Relaxed crystal structures

Cu2NiO3 (I4/mmm), relaxed in r2SCAN:
{"group": "I4/mmm", "cell": {"a": 2.841, "c": 14.151}, "sites": [["Ni", "2a", 0, 0, 0], ["Cu", "4e", 0, 0, 0.3396], ["O", "2b", 0, 0, 0.5], ["O", "4e", 0, 0, 0.1552]]}
